Relaxed surfaces of SiMnFeCo (F-43m)

Miller indices refer to the conventional cell with roughly a = 5.6 Å. A slab's termination, or an adsorbate's site, needn't be the most stable one. Unless it was free, the lattice is the bulk crystal's, which may come from another functional.

A (110) slab (5 Co, 5 Fe, 5 Mn and 5 Si atoms, net moment 16.9 μB), relaxed in RPBE:
20
Lattice="3.9897 0 0 0 5.6423 0 0 0 22.2594" pbc="T T F"
Mn 0 2.819 7.026
Fe 1.995 1.392 7.233
Co 1.995 4.307 7.173
Si 0 5.613 7.154
Co 0 1.409 9.13
Si 1.995 2.841 9.129
Fe 0 4.215 9.142
Mn 1.995 5.629 9.138
Fe 1.995 1.412 11.13
Mn 0 2.806 11.13
Co 1.995 4.222 11.13
Si 0 5.64 11.13
Co 0 1.409 13.129
Si 1.995 2.841 13.131
Fe 0 4.215 13.117
Mn 1.995 5.629 13.121
Fe 1.995 1.392 15.027
Co 1.995 4.307 15.087
Si 0 5.613 15.106
Mn 0 2.819 15.234

A (110) slab with H added as an adsorbate (10 Co, 10 Fe, 1 H, 10 Mn and 10 Si atoms, net moment 34.4 μB), relaxed in RPBE with the first 24 atoms held:
41
Lattice="3.9897 5.6423 0 -3.9897 5.6423 0 0 0 22.2594" pbc="T T F"
Mn 0 2.819 5.776
Mn 0 8.461 5.776
Co -1.995 4.307 5.923
Co 1.995 4.307 5.923
Si 0 5.613 5.904
Si 0 11.256 5.904
Fe -1.995 7.034 5.983
Fe 1.995 7.034 5.983
Co 0 1.409 7.88
Si -1.995 2.841 7.879
Si 1.995 2.841 7.879
Fe 0 4.215 7.892
Mn -1.995 5.629 7.888
Mn 1.995 5.629 7.888
Co 0 7.051 7.88
Fe 0 9.857 7.892
Mn 0 2.806 9.88
Co -1.995 4.222 9.88
Co 1.995 4.222 9.88
Si 0 5.64 9.88
Fe -1.995 7.055 9.88
Fe 1.995 7.055 9.88
Mn 0 8.448 9.88
Si 0 11.282 9.88
Co 0.003 1.418 11.884
Si -1.995 2.845 11.882
Si 1.995 2.842 11.857
Fe -0.003 4.22 11.864
Mn -1.995 5.637 11.871
Mn 1.995 5.627 11.868
Co -0.004 7.06 11.883
Fe 0.003 9.862 11.864
Co -1.995 4.306 13.836
Si -0.002 5.616 13.845
Fe -1.994 7.036 13.788
Fe 1.994 7.02 13.766
Si 0.002 11.259 13.846
Co 1.995 4.308 13.865
Mn -0.014 2.816 14.031
Mn 0.013 8.459 14.031
H 1.997 2.86 14.808

A (110) slab with N added as an adsorbate (10 Co, 10 Fe, 10 Mn, 1 N and 10 Si atoms, net moment 33.3 μB), relaxed in RPBE with the first 24 atoms held:
41
Lattice="3.9897 5.6423 0 -3.9897 5.6423 0 0 0 22.2594" pbc="T T F"
Mn 0 2.819 5.776
Mn 0 8.461 5.776
Co -1.995 4.307 5.923
Co 1.995 4.307 5.923
Si 0 5.613 5.904
Si 0 11.256 5.904
Fe -1.995 7.034 5.983
Fe 1.995 7.034 5.983
Co 0 1.409 7.88
Si -1.995 2.841 7.879
Si 1.995 2.841 7.879
Fe 0 4.215 7.892
Mn -1.995 5.629 7.888
Mn 1.995 5.629 7.888
Co 0 7.051 7.88
Fe 0 9.857 7.892
Mn 0 2.806 9.88
Co -1.995 4.222 9.88
Co 1.995 4.222 9.88
Si 0 5.64 9.88
Fe -1.995 7.055 9.88
Fe 1.995 7.055 9.88
Mn 0 8.448 9.88
Si 0 11.282 9.88
Si -1.995 8.448 11.831
Co 0.027 1.431 11.901
Si -1.995 2.844 11.855
Fe 0.039 4.202 11.891
Mn -1.995 5.594 11.86
Mn 1.995 5.683 11.893
Co -0.027 7.073 11.901
Fe -0.039 9.845 11.891
Co -1.995 4.204 13.791
Si -3.955 5.618 13.833
Si -0.035 5.618 13.833
Fe -1.995 6.873 13.827
Fe 1.995 7.152 13.822
Co 1.995 4.53 13.946
Mn 0.113 2.853 14.089
Mn -0.113 8.495 14.089
N 1.995 2.834 14.66

A (110) slab (10 Co, 10 Fe, 10 Mn and 10 Si atoms, net moment 33.7 μB), relaxed in RPBE with the first 24 atoms held:
40
Lattice="3.9897 5.6423 0 -3.9897 5.6423 0 0 0 22.2594" pbc="T T F"
Mn 0 2.819 5.776
Mn 0 8.461 5.776
Co -1.995 4.307 5.923
Co 1.995 4.307 5.923
Si 0 5.613 5.904
Si 0 11.256 5.904
Fe -1.995 7.034 5.983
Fe 1.995 7.034 5.983
Co 0 1.409 7.88
Si -1.995 2.841 7.879
Si 1.995 2.841 7.879
Fe 0 4.215 7.892
Mn -1.995 5.629 7.888
Mn 1.995 5.629 7.888
Co 0 7.051 7.88
Fe 0 9.857 7.892
Mn 0 2.806 9.88
Co -1.995 4.222 9.88
Co 1.995 4.222 9.88
Si 0 5.64 9.88
Fe -1.995 7.055 9.88
Fe 1.995 7.055 9.88
Mn 0 8.448 9.88
Si 0 11.282 9.88
Co 0 1.408 11.878
Si -1.995 2.839 11.881
Si 1.995 2.84 11.88
Fe 0 4.214 11.868
Mn -1.995 5.627 11.871
Mn 1.995 5.628 11.871
Co 0 7.05 11.878
Fe 0 9.856 11.867
Co -1.995 4.308 13.837
Co 1.995 4.307 13.837
Fe -1.995 7.034 13.778
Fe 1.995 7.034 13.778
Si 0 5.612 13.857
Si 0 11.255 13.857
Mn 0 2.818 13.987
Mn -0.001 8.46 13.987
